Relaxed structures from a DFT study of these cases:
- MoO2Cl2 adsorbed on a full inhibitor layer of methanethiol (bound by MeSH → CH3S* + ½ H2; 7.8 per nm²) on bare Mo(110)
- the reaction MoO2Cl2 → MoOCl2* + O* at a full inhibitor layer of methanethiol (bound by MeSH → CH3S* + ½ H2; 7.8 per nm²) on bare Mo(110)
- the reaction MoO2Cl2 → MoO2Cl* + Cl* at a full inhibitor layer of methanethiol (bound by MeSH → CH3S* + ½ H2; 7.8 per nm²) on bare Mo(110)
- the reaction [CH3S]* + MoO2Cl2 → Cl* + [CH3S]MoO2Cl at a full inhibitor layer of methanethiol (bound by MeSH → CH3S* + ½ H2; 7.8 per nm²) on bare Mo(110)
- MoO2Cl2 adsorbed on a full inhibitor layer of methanethiol (bound by MeSH → CH3S* + ½ H2; 7.8 per nm²), less one molecule per cell, on bare Mo(110)
- the reaction MoO2Cl2 → MoOCl2* + O* at a full inhibitor layer of methanethiol (bound by MeSH → CH3S* + ½ H2; 7.8 per nm²), less one molecule per cell, on bare Mo(110)
- the reaction MoO2Cl2 → MoO2Cl* + Cl* at a full inhibitor layer of methanethiol (bound by MeSH → CH3S* + ½ H2; 7.8 per nm²), less one molecule per cell, on bare Mo(110)
- the reaction [CH3S]* + MoO2Cl2 → Cl* + [CH3S]MoO2Cl at a full inhibitor layer of methanethiol (bound by MeSH → CH3S* + ½ H2; 7.8 per nm²), less one molecule per cell, on bare Mo(110)

They can include metastable forms and reference structures, such as a clean host or a free molecule. Learned potentials proposed many of the starting structures, and made any amorphous part.

A slab (C12Cl2H36Mo89O2S12, net moment 0.8 μB), relaxed in r2SCAN+rVV10 with the first 44 atoms held:
153
Lattice="12.9631 0 0 -6.1003 11.8623 0 0 0 27.5" pbc="T T F"
Mo 6.482 0 6
Mo 9.15 0.539 6
Mo 11.819 1.078 6
Mo 1.525 1.618 6
Mo 4.194 2.157 6
Mo 6.863 2.696 6
Mo 9.532 3.235 6
Mo -0.762 3.774 6
Mo 1.906 4.314 6
Mo 4.575 4.853 6
Mo 7.244 5.392 6
Mo -3.05 5.931 6
Mo -0.381 6.47 6
Mo 2.288 7.01 6
Mo 4.957 7.549 6
Mo 7.625 8.088 6
Mo -2.669 8.627 6
Mo 0 9.166 6
Mo 2.669 9.706 6
Mo 5.338 10.245 6
Mo -4.957 10.784 6
Mo -2.288 11.323 6
Mo 0 0 8.223
Mo 2.669 0.539 8.223
Mo 5.338 1.078 8.223
Mo 8.007 1.618 8.223
Mo 10.676 2.157 8.223
Mo 0.381 2.696 8.223
Mo 3.05 3.235 8.223
Mo 5.719 3.774 8.223
Mo 8.388 4.314 8.223
Mo -1.906 4.853 8.223
Mo 0.763 5.392 8.223
Mo 3.431 5.931 8.223
Mo 6.1 6.47 8.223
Mo 8.769 7.01 8.223
Mo -1.525 7.549 8.223
Mo 1.144 8.088 8.223
Mo 3.813 8.627 8.223
Mo 6.482 9.166 8.223
Mo -3.813 9.706 8.223
Mo -1.144 10.245 8.223
Mo 1.525 10.784 8.223
Mo 4.194 11.323 8.223
Mo 1.528 1.609 10.44
Mo 4.2 2.143 10.425
Mo 6.863 2.684 10.419
Mo 9.517 3.25 10.405
Mo 4.623 4.825 10.438
Mo 7.234 5.425 10.444
Mo -3.004 5.917 10.418
Mo 2.297 6.983 10.422
Mo -0.041 9.179 10.369
Mo -2.338 11.329 10.415
Mo 0.423 11.85 10.419
Mo 9.148 0.568 10.535
Mo 11.812 1.082 10.457
Mo -0.73 3.762 10.467
Mo 1.909 4.322 10.479
Mo -0.353 6.477 10.476
Mo 4.951 7.557 10.542
Mo 7.626 8.103 10.455
Mo -2.694 8.6 10.464
Mo 2.668 9.725 10.535
Mo 5.287 10.278 10.45
Mo -4.95 10.769 10.47
Mo 0.011 0.115 12.536
Mo 5.344 1.048 12.507
Mo 8.354 4.263 12.486
Mo -1.213 10.265 12.483
Mo 3.029 3.137 12.559
Mo -1.851 4.921 12.581
Mo 1.018 8.175 12.595
Mo 7.976 1.574 12.736
Mo 10.637 2.34 12.703
Mo 0.384 2.759 12.722
Mo 5.719 3.703 12.693
Mo 0.882 5.365 12.726
Mo 3.692 5.68 12.735
Mo 6.28 6.562 12.671
Mo 8.986 6.847 12.681
Mo -1.47 7.63 12.7
Mo 3.666 8.472 12.684
Mo 6.231 9.418 12.696
Mo -3.92 9.768 12.696
Mo 1.412 10.748 12.655
Mo 2.685 0.533 12.758
Mo 4.237 11.345 12.964
S 2.236 6.881 14.149
S 7.625 8.11 14.095
S 11.72 0.982 14.345
S 4.323 2.086 14.342
S 9.032 3.071 14.371
S -0.064 9.382 14.364
S 5.309 5.328 14.459
S -2.425 6.302 14.474
S 4.683 9.607 14.525
Cl 2.327 11.824 14.676
S 0.322 4.064 14.815
S -4.094 11.148 14.782
H 2.656 4.003 15.548
H -1.798 11.325 15.537
C 1.708 3.642 15.948
C 7.69 8.055 15.907
H 1.751 2.554 16.028
C 2.118 6.953 15.956
C -2.712 10.934 15.973
C 4.827 2.084 16.123
C 0.339 9.652 16.13
C 11.806 1.202 16.155
C 8.945 3.1 16.194
H 1.065 6.992 16.222
H 8.096 7.086 16.187
H 8.329 8.867 16.249
H -2.578 9.874 16.187
H 5.546 1.276 16.264
H -0.981 2.261 16.337
H 5.303 3.04 16.328
C 5.278 5.702 16.261
C -2.1 6.629 16.25
H 2.63 7.839 16.318
H 6.687 8.181 16.3
H 1.411 9.548 16.258
C 4.668 9.808 16.349
H 2.574 6.057 16.364
H 4.975 6.738 16.395
H 0.038 10.662 16.395
H 12.646 0.605 16.51
H 8.073 3.699 16.455
H -1.084 6.291 16.451
H -2.206 7.693 16.455
H 10.868 0.872 16.598
H 8.831 2.084 16.575
H 9.856 3.562 16.573
H 5.59 10.306 16.641
H 3.802 10.412 16.619
H 6.275 5.542 16.668
H -0.2 8.937 16.747
H 3.951 1.942 16.752
H 4.564 5.043 16.753
H 4.59 8.838 16.837
H 1.502 4.078 16.928
H -2.802 6.055 16.854
H -2.953 11.454 16.901
S 7.789 0.341 18.403
H 7.275 2.674 18.654
Cl 2.379 8.781 18.944
H 5.837 1.678 18.983
O -0.784 10.044 18.998
C 6.912 1.766 19.139
Mo 0.791 10.385 19.597
H 7.12 1.817 20.206
O 0.847 10.788 21.248

A slab (C11ClH33Mo88S11), relaxed in r2SCAN+rVV10 with the first 44 atoms held:
144
Lattice="12.9631 0 0 -6.1003 11.8623 0 0 0 27.5" pbc="T T F"
Mo 6.482 0 6
Mo 9.15 0.539 6
Mo 11.819 1.078 6
Mo 1.525 1.618 6
Mo 4.194 2.157 6
Mo 6.863 2.696 6
Mo 9.532 3.235 6
Mo -0.762 3.774 6
Mo 1.906 4.314 6
Mo 4.575 4.853 6
Mo 7.244 5.392 6
Mo -3.05 5.931 6
Mo -0.381 6.47 6
Mo 2.288 7.01 6
Mo 4.957 7.549 6
Mo 7.625 8.088 6
Mo -2.669 8.627 6
Mo 0 9.166 6
Mo 2.669 9.706 6
Mo 5.338 10.245 6
Mo -4.957 10.784 6
Mo -2.288 11.323 6
Mo 0 0 8.223
Mo 2.669 0.539 8.223
Mo 5.338 1.078 8.223
Mo 8.007 1.618 8.223
Mo 10.676 2.157 8.223
Mo 0.381 2.696 8.223
Mo 3.05 3.235 8.223
Mo 5.719 3.774 8.223
Mo 8.388 4.314 8.223
Mo -1.906 4.853 8.223
Mo 0.763 5.392 8.223
Mo 3.431 5.931 8.223
Mo 6.1 6.47 8.223
Mo 8.769 7.01 8.223
Mo -1.525 7.549 8.223
Mo 1.144 8.088 8.223
Mo 3.813 8.627 8.223
Mo 6.482 9.166 8.223
Mo -3.813 9.706 8.223
Mo -1.144 10.245 8.223
Mo 1.525 10.784 8.223
Mo 4.194 11.323 8.223
Mo 1.526 1.609 10.437
Mo 4.2 2.142 10.424
Mo 6.862 2.682 10.422
Mo 9.516 3.251 10.403
Mo 4.621 4.825 10.436
Mo 7.233 5.422 10.443
Mo -3.006 5.917 10.415
Mo 2.292 6.988 10.429
Mo -0.039 9.181 10.378
Mo 5.284 10.279 10.447
Mo -2.333 11.325 10.42
Mo 0.42 11.848 10.424
Mo 9.145 0.568 10.538
Mo 11.81 1.084 10.451
Mo -0.729 3.763 10.467
Mo 1.911 4.321 10.483
Mo -0.349 6.477 10.475
Mo 4.951 7.558 10.54
Mo 7.627 8.103 10.454
Mo -2.692 8.603 10.462
Mo 2.665 9.726 10.542
Mo -4.949 10.767 10.466
Mo 0.009 0.111 12.525
Mo 5.338 1.043 12.511
Mo 8.352 4.264 12.485
Mo -1.213 10.259 12.504
Mo 3.025 3.131 12.558
Mo -1.849 4.913 12.574
Mo 1 8.194 12.613
Mo 2.676 0.532 12.74
Mo 7.971 1.576 12.735
Mo 10.634 2.342 12.698
Mo 0.385 2.759 12.724
Mo 5.714 3.702 12.69
Mo 0.881 5.365 12.727
Mo 3.694 5.679 12.729
Mo 6.287 6.567 12.667
Mo 8.983 6.848 12.669
Mo -1.478 7.617 12.68
Mo 3.667 8.468 12.676
Mo 6.227 9.423 12.691
Mo -3.916 9.768 12.695
Mo 1.416 10.757 12.671
Mo 4.242 11.348 12.967
S 2.239 6.883 14.134
S 7.627 8.121 14.082
S 11.738 0.992 14.334
S 4.361 2.118 14.347
S 9.035 3.073 14.37
S 5.32 5.326 14.445
S -0.054 9.403 14.417
S -2.431 6.29 14.468
S 4.688 9.601 14.519
Cl 2.338 11.83 14.724
S 0.329 4.068 14.825
S -4.109 11.165 14.774
H 2.673 4.04 15.526
H -1.794 11.257 15.471
C 1.738 3.657 15.938
C 2.148 6.972 15.948
C 7.676 8.088 15.896
H 1.808 2.57 16.009
C -2.726 11.021 15.976
C 11.886 1.199 16.143
C 4.951 2.175 16.111
H 5.765 2.897 16.142
C 9.034 3.099 16.203
C -2.04 6.703 16.217
H 1.098 7.029 16.224
H 8.271 7.228 16.192
H 8.125 9.023 16.231
C 0.384 9.725 16.194
H -0.897 2.259 16.329
C 5.305 5.649 16.26
H 2.685 7.859 16.276
H 6.662 7.999 16.269
H 1.458 9.616 16.309
C 4.741 9.807 16.35
H 5.32 1.184 16.366
H 2.598 6.074 16.357
H -1.008 6.395 16.386
H 4.954 6.665 16.43
H -2.161 7.776 16.366
H -2.683 9.998 16.357
H 0.091 10.746 16.428
H -0.223 0.6 16.461
H 9.972 3.545 16.532
H 8.187 3.708 16.519
H 10.963 0.863 16.613
H 8.932 2.081 16.577
H 6.319 5.529 16.641
H 5.677 10.301 16.607
H 3.888 10.424 16.637
H 4.636 4.936 16.742
H 4.134 2.467 16.771
H 4.683 8.836 16.839
H -0.155 9.019 16.824
H -2.904 11.712 16.803
H 1.541 4.084 16.926
H -2.702 6.144 16.879

A molecule (CClH3MoO2S), relaxed in r2SCAN+rVV10:
9
CClH3MoO2S
C -0.113 1.429 -0.742
S 1.29 0.575 0.061
H -0.442 0.858 -1.608
H -0.935 1.565 -0.044
H 0.258 2.403 -1.055
Mo 0.244 -1.384 0.65
O 1.453 -2.531 0.879
O -0.737 -1.817 -0.653
Cl -1.018 -1.098 2.512

A slab (C11Cl2H33Mo89O2S11), relaxed in r2SCAN+rVV10 with the first 44 atoms held:
148
Lattice="12.9631 0 0 -6.1003 11.8623 0 0 0 27.5" pbc="T T F"
Mo 6.482 0 6
Mo 9.15 0.539 6
Mo 11.819 1.078 6
Mo 1.525 1.618 6
Mo 4.194 2.157 6
Mo 6.863 2.696 6
Mo 9.532 3.235 6
Mo -0.762 3.774 6
Mo 1.906 4.314 6
Mo 4.575 4.853 6
Mo 7.244 5.392 6
Mo -3.05 5.931 6
Mo -0.381 6.47 6
Mo 2.288 7.01 6
Mo 4.957 7.549 6
Mo 7.625 8.088 6
Mo -2.669 8.627 6
Mo 0 9.166 6
Mo 2.669 9.706 6
Mo 5.338 10.245 6
Mo -4.957 10.784 6
Mo -2.288 11.323 6
Mo 0 0 8.223
Mo 2.669 0.539 8.223
Mo 5.338 1.078 8.223
Mo 8.007 1.618 8.223
Mo 10.676 2.157 8.223
Mo 0.381 2.696 8.223
Mo 3.05 3.235 8.223
Mo 5.719 3.774 8.223
Mo 8.388 4.314 8.223
Mo -1.906 4.853 8.223
Mo 0.763 5.392 8.223
Mo 3.431 5.931 8.223
Mo 6.1 6.47 8.223
Mo 8.769 7.01 8.223
Mo -1.525 7.549 8.223
Mo 1.144 8.088 8.223
Mo 3.813 8.627 8.223
Mo 6.482 9.166 8.223
Mo -3.813 9.706 8.223
Mo -1.144 10.245 8.223
Mo 1.525 10.784 8.223
Mo 4.194 11.323 8.223
Mo 11.84 1.072 10.409
Mo 4.168 2.157 10.428
Mo 9.522 3.252 10.416
Mo 1.865 4.31 10.435
Mo 4.592 4.839 10.418
Mo 2.311 6.986 10.422
Mo 7.605 8.082 10.434
Mo 0.014 9.174 10.439
Mo 5.306 10.261 10.415
Mo -4.917 10.752 10.394
Mo -2.291 11.346 10.444
Mo 6.51 0.007 10.47
Mo 1.522 1.617 10.459
Mo 6.853 2.663 10.452
Mo -0.763 3.753 10.477
Mo 7.231 5.431 10.453
Mo -3.025 5.939 10.456
Mo -0.384 6.481 10.482
Mo 4.949 7.541 10.471
Mo -2.665 8.585 10.46
Mo 2.685 9.699 10.53
Mo 9.14 0.533 10.562
Mo 3.071 3.205 12.536
Mo 8.325 4.343 12.524
Mo 6.475 9.162 12.536
Mo -1.172 10.214 12.493
Mo -6.072 11.812 12.474
Mo 5.677 3.832 12.589
Mo -1.915 4.921 12.622
Mo 3.35 5.894 12.601
Mo 1.161 7.974 12.609
Mo -3.847 9.726 12.607
Mo 2.662 0.435 12.729
Mo 5.321 1.115 12.736
Mo 8.002 1.71 12.728
Mo 10.628 2.275 12.698
Mo 0.329 2.652 12.71
Mo 0.752 5.246 12.667
Mo 3.829 8.692 12.696
Mo 4.296 11.399 12.695
Mo 6.039 6.418 12.752
Mo 8.798 7.027 12.793
Mo -1.444 7.609 12.755
Mo 1.456 10.652 12.991
O 2.736 7.349 13.88
S 11.951 0.977 14.316
S 3.692 1.835 14.378
S 9.134 3.122 14.4
S 7.172 7.836 14.366
S -0.022 9.16 14.363
S 6.861 0.585 14.454
S -2.571 6.378 14.489
S 3.304 10.234 14.504
S 5.048 5.065 14.62
S -4.103 10.877 14.725
S 0.974 3.973 14.764
Mo 2.307 5.998 15.44
H -1.83 11.035 15.576
H -1.107 3.309 15.725
H -2.485 9.411 15.721
H 7.127 5.125 15.848
O 0.83 6.654 15.9
C -2.714 10.463 15.853
C -0.343 4.013 16.034
C 12.378 0.802 16.1
H -0.74 5.019 16.081
C 6.081 5.054 16.149
H 9.635 0.016 16.222
C 6.682 1.026 16.212
H 0.353 1.332 16.25
C 3.443 1.815 16.177
H 6.509 2.1 16.249
C 9.264 3.03 16.236
C 7.163 8.129 16.162
C 0.261 9.287 16.184
C 3.551 10.79 16.229
C -2.588 6.764 16.287
H 7.694 9.069 16.318
H 6.422 11.602 16.281
H 2.415 2.127 16.352
H -3.089 7.715 16.44
H 1.247 8.88 16.391
H 0.203 10.341 16.44
H 9.557 2.027 16.539
H 10.019 3.749 16.547
H 6.118 8.207 16.459
H 5.823 0.503 16.624
H 3.63 0.829 16.584
H 4.099 2.562 16.613
H -1.558 6.807 16.636
Cl 3.693 7.591 16.609
H 4.513 10.415 16.567
H 11.594 1.216 16.73
H 8.301 3.293 16.665
H 5.882 4.117 16.671
H 7.649 7.307 16.681
H -0.497 8.718 16.714
H 7.584 0.755 16.757
H 5.77 5.881 16.782
H 9.829 5.973 16.803
H 2.764 10.378 16.855
H -3.005 10.662 16.887
H 0.108 3.741 16.989
Cl 2.746 4.687 17.389

A slab (C11Cl2H33Mo89O2S11), relaxed in r2SCAN+rVV10 with the first 44 atoms held:
148
Lattice="12.9631 0 0 -6.1003 11.8623 0 0 0 27.5" pbc="T T F"
Mo 6.482 0 6
Mo 9.15 0.539 6
Mo 11.819 1.078 6
Mo 1.525 1.618 6
Mo 4.194 2.157 6
Mo 6.863 2.696 6
Mo 9.532 3.235 6
Mo -0.762 3.774 6
Mo 1.906 4.314 6
Mo 4.575 4.853 6
Mo 7.244 5.392 6
Mo -3.05 5.931 6
Mo -0.381 6.47 6
Mo 2.288 7.01 6
Mo 4.957 7.549 6
Mo 7.625 8.088 6
Mo -2.669 8.627 6
Mo 0 9.166 6
Mo 2.669 9.706 6
Mo 5.338 10.245 6
Mo -4.957 10.784 6
Mo -2.288 11.323 6
Mo 0 0 8.223
Mo 2.669 0.539 8.223
Mo 5.338 1.078 8.223
Mo 8.007 1.618 8.223
Mo 10.676 2.157 8.223
Mo 0.381 2.696 8.223
Mo 3.05 3.235 8.223
Mo 5.719 3.774 8.223
Mo 8.388 4.314 8.223
Mo -1.906 4.853 8.223
Mo 0.763 5.392 8.223
Mo 3.431 5.931 8.223
Mo 6.1 6.47 8.223
Mo 8.769 7.01 8.223
Mo -1.525 7.549 8.223
Mo 1.144 8.088 8.223
Mo 3.813 8.627 8.223
Mo 6.482 9.166 8.223
Mo -3.813 9.706 8.223
Mo -1.144 10.245 8.223
Mo 1.525 10.784 8.223
Mo 4.194 11.323 8.223
Mo 11.83 1.046 10.406
Mo 1.523 1.613 10.44
Mo 4.178 2.155 10.433
Mo 9.528 3.25 10.407
Mo 1.87 4.324 10.427
Mo 4.61 4.841 10.412
Mo 7.237 5.429 10.446
Mo 2.311 6.989 10.408
Mo 4.964 7.543 10.429
Mo 7.609 8.086 10.429
Mo -0.004 9.178 10.404
Mo 5.298 10.248 10.444
Mo -4.925 10.764 10.409
Mo -2.299 11.363 10.45
Mo 6.524 0.009 10.492
Mo 9.146 0.538 10.546
Mo 6.858 2.654 10.461
Mo -0.76 3.746 10.491
Mo -3.005 5.944 10.48
Mo -2.671 8.584 10.457
Mo 2.676 9.694 10.495
Mo -0.385 6.46 10.552
Mo 3.041 3.225 12.513
Mo 8.332 4.344 12.466
Mo 3.444 5.95 12.506
Mo 6.489 9.144 12.537
Mo -1.225 10.278 12.481
Mo 6.85 11.86 12.508
Mo 10.711 2.086 12.637
Mo 0.374 2.709 12.609
Mo 5.675 3.825 12.621
Mo -3.85 9.753 12.613
Mo 8.072 1.74 12.74
Mo 0.796 5.338 12.697
Mo -1.46 7.681 12.725
Mo 1.216 8.048 12.66
Mo 3.812 8.65 12.652
Mo 2.635 0.489 12.769
Mo 5.34 1.152 12.788
Mo 6.085 6.415 12.762
Mo 8.783 7.068 12.764
Mo 1.416 10.759 12.755
Mo 4.21 11.228 12.807
Mo -1.975 4.754 12.876
S 9.449 3.252 14.317
S 2.122 6.539 14.35
S -0.099 9.167 14.317
S 6.975 0.541 14.444
S 11.726 0.729 14.368
S 3.708 1.956 14.382
S -2.555 6.497 14.43
S 7.189 7.834 14.396
Cl -0.117 4.122 14.698
S 5.374 5.007 14.731
S -4.151 10.922 14.73
S 3.473 9.874 14.758
H 7.669 5.074 15.554
H -1.861 11.096 15.552
H 5.728 9.956 15.685
H 6.845 3.553 15.941
C 6.737 4.637 15.91
C -2.786 10.665 15.936
C 12.226 0.945 16.117
C 9.718 3.019 16.115
C 2.231 6.258 16.146
C 0.212 8.933 16.113
H -2.654 9.592 16.064
C 4.729 9.823 16.097
H -0.265 1.921 16.218
C 3.707 2.113 16.194
C -2.442 6.511 16.24
C 7.256 7.763 16.225
H -0.013 0.156 16.316
C 7.093 0.55 16.265
H 9.59 1.963 16.337
H 2.833 5.359 16.27
H 1.258 9.189 16.281
H 4.236 3.041 16.416
H 10.73 3.346 16.363
H 0.017 7.897 16.375
H 8.029 0.055 16.527
H 2.675 2.193 16.536
H -1.454 6.159 16.535
H 8.017 7.053 16.527
H 4.215 1.262 16.641
H 7.074 1.574 16.634
H 9.772 5.832 16.644
H 1.241 6.112 16.576
H 2.729 7.12 16.588
H -2.612 7.524 16.604
H 6.281 7.453 16.593
H 7.504 8.765 16.574
H 4.644 8.856 16.588
H 8.987 3.609 16.662
H -0.45 9.592 16.67
H 0.152 11.851 16.668
H 11.365 0.867 16.774
H 4.506 10.609 16.819
H 6.478 5.014 16.9
H -3.065 11.121 16.888
O 1.146 3.234 17.748
O -0.211 5.728 18.217
Mo -0.126 4.045 18.559
Cl 11.048 2.877 19.407

A slab (C11Cl2H33Mo89O2S11), relaxed in r2SCAN+rVV10 with the first 44 atoms held:
148
Lattice="12.9631 0 0 -6.1003 11.8623 0 0 0 27.5" pbc="T T F"
Mo 6.482 0 6
Mo 9.15 0.539 6
Mo 11.819 1.078 6
Mo 1.525 1.618 6
Mo 4.194 2.157 6
Mo 6.863 2.696 6
Mo 9.532 3.235 6
Mo -0.762 3.774 6
Mo 1.906 4.314 6
Mo 4.575 4.853 6
Mo 7.244 5.392 6
Mo -3.05 5.931 6
Mo -0.381 6.47 6
Mo 2.288 7.01 6
Mo 4.957 7.549 6
Mo 7.625 8.088 6
Mo -2.669 8.627 6
Mo 0 9.166 6
Mo 2.669 9.706 6
Mo 5.338 10.245 6
Mo -4.957 10.784 6
Mo -2.288 11.323 6
Mo 0 0 8.223
Mo 2.669 0.539 8.223
Mo 5.338 1.078 8.223
Mo 8.007 1.618 8.223
Mo 10.676 2.157 8.223
Mo 0.381 2.696 8.223
Mo 3.05 3.235 8.223
Mo 5.719 3.774 8.223
Mo 8.388 4.314 8.223
Mo -1.906 4.853 8.223
Mo 0.763 5.392 8.223
Mo 3.431 5.931 8.223
Mo 6.1 6.47 8.223
Mo 8.769 7.01 8.223
Mo -1.525 7.549 8.223
Mo 1.144 8.088 8.223
Mo 3.813 8.627 8.223
Mo 6.482 9.166 8.223
Mo -3.813 9.706 8.223
Mo -1.144 10.245 8.223
Mo 1.525 10.784 8.223
Mo 4.194 11.323 8.223
Mo 11.842 1.054 10.405
Mo 4.172 2.155 10.432
Mo 9.536 3.243 10.417
Mo 1.856 4.32 10.434
Mo 4.609 4.828 10.4
Mo 7.24 5.426 10.443
Mo 2.319 7.001 10.396
Mo 4.957 7.543 10.447
Mo 7.605 8.087 10.434
Mo -0.012 9.181 10.395
Mo 5.29 10.237 10.437
Mo -4.931 10.762 10.417
Mo 6.515 0.011 10.475
Mo 9.148 0.544 10.516
Mo 1.523 1.614 10.458
Mo 6.859 2.657 10.458
Mo -0.753 3.751 10.52
Mo -3.007 5.943 10.482
Mo -2.677 8.585 10.455
Mo 2.676 9.689 10.499
Mo -2.297 11.361 10.454
Mo -0.385 6.457 10.559
Mo 3.042 3.221 12.534
Mo 8.332 4.343 12.47
Mo 3.449 5.899 12.465
Mo -1.205 10.265 12.494
Mo 6.827 11.814 12.494
Mo 10.712 2.056 12.648
Mo 5.676 3.811 12.607
Mo 6.478 9.144 12.56
Mo -3.841 9.748 12.609
Mo 8.08 1.727 12.742
Mo 0.366 2.708 12.712
Mo 0.856 5.43 12.683
Mo 6.097 6.398 12.748
Mo -1.486 7.655 12.736
Mo 1.138 8.128 12.653
Mo 3.759 8.648 12.725
Mo 1.439 10.818 12.68
Mo 4.219 11.269 12.702
Mo 2.65 0.472 12.759
Mo 5.353 1.138 12.796
Mo 8.767 7.063 12.768
Mo -1.99 4.764 12.884
S 9.442 3.221 14.313
S 2.382 6.875 14.304
S 12.205 1.179 14.382
S 3.711 1.927 14.382
S -2.595 6.481 14.449
S 7.163 7.811 14.398
S -0.223 9.095 14.358
S 6.982 0.505 14.453
Cl -0.066 4.344 14.691
S 5.389 4.974 14.719
S -4.141 10.903 14.73
S 3.608 10.099 14.769
H 5.928 10.253 15.537
H 7.674 5.007 15.576
H -1.861 11.063 15.585
H 6.815 3.501 15.949
C 6.728 4.586 15.916
C 4.955 10.136 16.015
C -2.802 10.667 15.966
C 9.696 2.87 16.093
C 2.682 6.852 16.099
C 0.146 8.875 16.144
H -2.699 9.596 16.137
C -0.315 1.342 16.156
H 9.687 1.788 16.211
C 3.605 2.112 16.189
H 3.574 6.237 16.227
C 7.178 7.728 16.225
C 7.054 0.533 16.278
H 0.454 0.588 16.327
H 0.058 2.351 16.343
C -2.477 6.484 16.262
H 1.124 9.323 16.313
H 3.919 3.131 16.414
H 10.65 3.287 16.408
H 0.154 7.815 16.392
H 2.858 7.877 16.419
H 2.565 1.972 16.48
H -1.461 6.208 16.549
H 7.92 7.004 16.543
H 8.003 0.083 16.567
H 6.979 1.556 16.643
H 1.823 6.418 16.611
H 6.187 7.429 16.562
H -2.721 7.478 16.633
H 7.43 8.724 16.588
H 4.916 9.213 16.59
H 4.247 1.386 16.682
H 8.891 3.326 16.665
H 9.787 5.746 16.655
H -0.619 9.391 16.72
H 4.764 10.974 16.686
H 0.128 11.795 16.658
H 11.777 1.156 16.777
H 6.462 4.968 16.903
H -3.088 11.162 16.896
O 0.24 5.94 17.875
O -1.392 3.632 18.41
Mo 0.142 4.368 18.575
Cl 2.005 3.184 19.203

A slab (C11Cl2H33Mo89O2S11), relaxed in r2SCAN+rVV10 with the first 44 atoms held:
148
Lattice="12.9631 0 0 -6.1003 11.8623 0 0 0 27.5" pbc="T T F"
Mo 6.482 0 6
Mo 9.15 0.539 6
Mo 11.819 1.078 6
Mo 1.525 1.618 6
Mo 4.194 2.157 6
Mo 6.863 2.696 6
Mo 9.532 3.235 6
Mo -0.762 3.774 6
Mo 1.906 4.314 6
Mo 4.575 4.853 6
Mo 7.244 5.392 6
Mo -3.05 5.931 6
Mo -0.381 6.47 6
Mo 2.288 7.01 6
Mo 4.957 7.549 6
Mo 7.625 8.088 6
Mo -2.669 8.627 6
Mo 0 9.166 6
Mo 2.669 9.706 6
Mo 5.338 10.245 6
Mo -4.957 10.784 6
Mo -2.288 11.323 6
Mo 0 0 8.223
Mo 2.669 0.539 8.223
Mo 5.338 1.078 8.223
Mo 8.007 1.618 8.223
Mo 10.676 2.157 8.223
Mo 0.381 2.696 8.223
Mo 3.05 3.235 8.223
Mo 5.719 3.774 8.223
Mo 8.388 4.314 8.223
Mo -1.906 4.853 8.223
Mo 0.763 5.392 8.223
Mo 3.431 5.931 8.223
Mo 6.1 6.47 8.223
Mo 8.769 7.01 8.223
Mo -1.525 7.549 8.223
Mo 1.144 8.088 8.223
Mo 3.813 8.627 8.223
Mo 6.482 9.166 8.223
Mo -3.813 9.706 8.223
Mo -1.144 10.245 8.223
Mo 1.525 10.784 8.223
Mo 4.194 11.323 8.223
Mo 11.848 1.077 10.406
Mo 6.852 2.654 10.447
Mo 9.52 3.249 10.403
Mo 1.893 4.301 10.439
Mo 4.588 4.826 10.402
Mo -3.031 5.945 10.448
Mo 2.283 7.002 10.403
Mo 4.948 7.546 10.449
Mo 7.598 8.086 10.431
Mo -2.684 8.594 10.432
Mo 5.308 10.261 10.413
Mo -4.926 10.756 10.396
Mo 6.506 0.004 10.479
Mo 9.143 0.538 10.549
Mo 1.546 1.63 10.493
Mo 4.169 2.135 10.451
Mo -0.75 3.757 10.49
Mo 7.231 5.424 10.452
Mo -0.388 6.49 10.489
Mo -0.003 9.178 10.459
Mo 2.684 9.704 10.518
Mo -2.284 11.342 10.463
Mo 8.317 4.342 12.523
Mo 3.39 5.945 12.55
Mo 6.485 9.153 12.54
Mo -1.168 10.165 12.527
Mo 6.893 11.784 12.49
Mo 5.674 3.829 12.563
Mo -1.998 4.853 12.576
Mo -3.814 9.687 12.602
Mo 2.652 0.406 12.743
Mo 5.325 1.09 12.744
Mo 8.021 1.729 12.71
Mo 10.633 2.24 12.704
Mo 0.308 2.647 12.724
Mo 3.07 3.284 12.722
Mo 0.77 5.242 12.707
Mo 6.017 6.403 12.747
Mo 1.128 8.056 12.704
Mo 3.813 8.683 12.68
Mo 4.314 11.402 12.669
Mo 8.76 7.022 12.78
Mo -1.476 7.533 12.794
Mo 1.538 10.75 13.003
O 0.138 6.732 13.88
O 2.704 7.345 13.854
S 12.022 1.055 14.331
S 3.706 1.717 14.393
S 9.161 3.103 14.411
S 7.126 7.808 14.373
S 0.133 9.419 14.432
S 6.893 0.629 14.454
S -2.682 6.293 14.476
S 3.403 10.218 14.502
S 5.041 4.984 14.6
S 1.036 3.923 14.741
S -4.137 10.793 14.735
Mo 2.777 5.57 15.054
H -1.861 10.769 15.616
H -1.174 4.033 15.665
H 7.096 4.981 15.824
H -2.663 9.221 15.81
C -2.799 10.297 15.902
C -0.211 4.41 16.004
H -0.23 5.498 16.034
C -0.542 1.096 16.129
C 6.057 4.862 16.134
C 0.361 8.827 16.149
C 3.621 1.585 16.194
H 0.376 1.67 16.231
C 9.221 2.794 16.228
H -0.2 7.896 16.225
C 7.007 8.053 16.171
C 3.859 10.597 16.23
C 6.802 0.604 16.269
C -2.926 6.477 16.288
H 1.422 8.627 16.302
H 12.585 0.067 16.441
H 9.404 1.738 16.409
H 5.942 8.082 16.406
H 7.498 9.003 16.385
H 4.87 10.22 16.379
H 3.834 11.675 16.371
H 4.038 0.639 16.509
H 2.575 1.665 16.48
Cl 3.592 7.336 16.533
H -3.265 7.484 16.514
H -0.07 11.751 16.545
H 6.537 1.595 16.632
H 4.152 2.431 16.619
H 10.027 3.396 16.646
H 5.886 3.875 16.563
H 9.281 5.752 16.588
H 7.759 0.282 16.672
H 11.613 1.561 16.688
H 8.269 3.098 16.659
H 7.483 7.233 16.701
H 5.729 5.625 16.836
H -1.989 6.266 16.799
H -0.024 9.56 16.857
H 3.177 10.079 16.901
H -3.085 10.564 16.921
H 0.1 4.005 16.965
Cl 2.809 4.409 17.25
